Relaxed structures from a DFT study of the gas-phase reaction Hf(CH3O)(MeCp)2(CH3) + SiH(NH2)3 → HfH(CH3O)(MeCp)2 + Si(CH3)(NH2)3; second reactant: a molecular model of a hydride on nitride, surface modeled: silicon nitride

They can include metastable forms and fragments. Learned potentials proposed many of the starting structures.

A free molecule (13 C, 18 H, 1 Hf and 1 O atoms, singlet), relaxed in ωB97X-D3(BJ):
33
pbc="F F F"
Hf 0.39 0.088 0.721
C -0.206 2.515 -1.758
H -0.639 3.486 -2.049
H -0.66 1.738 -2.392
H 0.871 2.538 -1.972
C -0.455 2.242 -0.303
C -1.564 1.541 0.246
H -2.401 1.138 -0.326
C -1.438 1.544 1.667
H -2.141 1.102 2.372
C -0.228 2.188 1.992
H 0.18 2.33 2.991
C 0.383 2.608 0.774
H 1.349 3.107 0.685
C -0.933 -2.24 -1.531
H -1.335 -3.248 -1.723
H -0.055 -2.1 -2.177
H -1.7 -1.512 -1.838
C -0.578 -2.075 -0.079
C -1.439 -1.599 0.944
H -2.47 -1.277 0.8
C -0.733 -1.619 2.175
H -1.118 -1.301 3.144
C 0.568 -2.119 1.922
H 1.358 -2.251 2.658
C 0.663 -2.398 0.536
H 1.548 -2.767 0.018
C 2.236 -0.405 -1.931
H 1.751 -0.17 -2.898
H 2.336 -1.506 -1.86
H 3.255 0.02 -1.953
O 1.509 0.12 -0.871
H 1.695 0.28 2.018

The products' complex (14 C, 27 H, 1 Hf, 3 N, 1 O and 1 Si atoms, singlet), relaxed in ωB97X-D3(BJ):
47
pbc="F F F"
Hf -1.302 -0.294 0.02
C 2.404 2.162 0.607
H 2.404 2.938 1.389
H 1.365 2.017 0.272
H 2.996 2.526 -0.247
C -1.385 3.121 -0.819
H -0.732 3.276 0.053
H -1.974 4.041 -0.967
H -0.745 2.987 -1.702
C -2.289 1.939 -0.609
C -2.889 1.564 0.625
H -2.76 2.087 1.571
C -3.672 0.405 0.411
H -4.265 -0.112 1.164
C -3.556 0.045 -0.958
H -4.051 -0.792 -1.448
C -2.716 1.003 -1.584
H -2.42 1.002 -2.634
C 0.292 -3.015 -1.551
H 0.492 -4.098 -1.583
H 1.258 -2.491 -1.557
H -0.247 -2.743 -2.471
C -0.502 -2.664 -0.325
C -1.919 -2.688 -0.206
H -2.615 -2.994 -0.988
C -2.26 -2.343 1.135
H -3.267 -2.305 1.549
C -1.067 -2.048 1.823
H -0.981 -1.727 2.86
C 0.018 -2.236 0.918
H 1.068 -2.046 1.137
C 0.655 0.612 -2.442
H -0.122 1.094 -3.065
H 1.142 -0.169 -3.055
H 1.418 1.372 -2.196
O 0.118 0.065 -1.278
N 4.722 0.499 1.796
H 5.469 0.553 1.121
H 4.97 0.948 2.663
Si 3.086 0.551 1.257
H -0.622 0.591 1.498
N 2.165 0.195 2.671
H 1.165 0.34 2.621
H 2.393 -0.616 3.228
N 3.068 -0.532 -0.092
H 2.209 -0.573 -0.624
H 3.482 -1.447 0.009
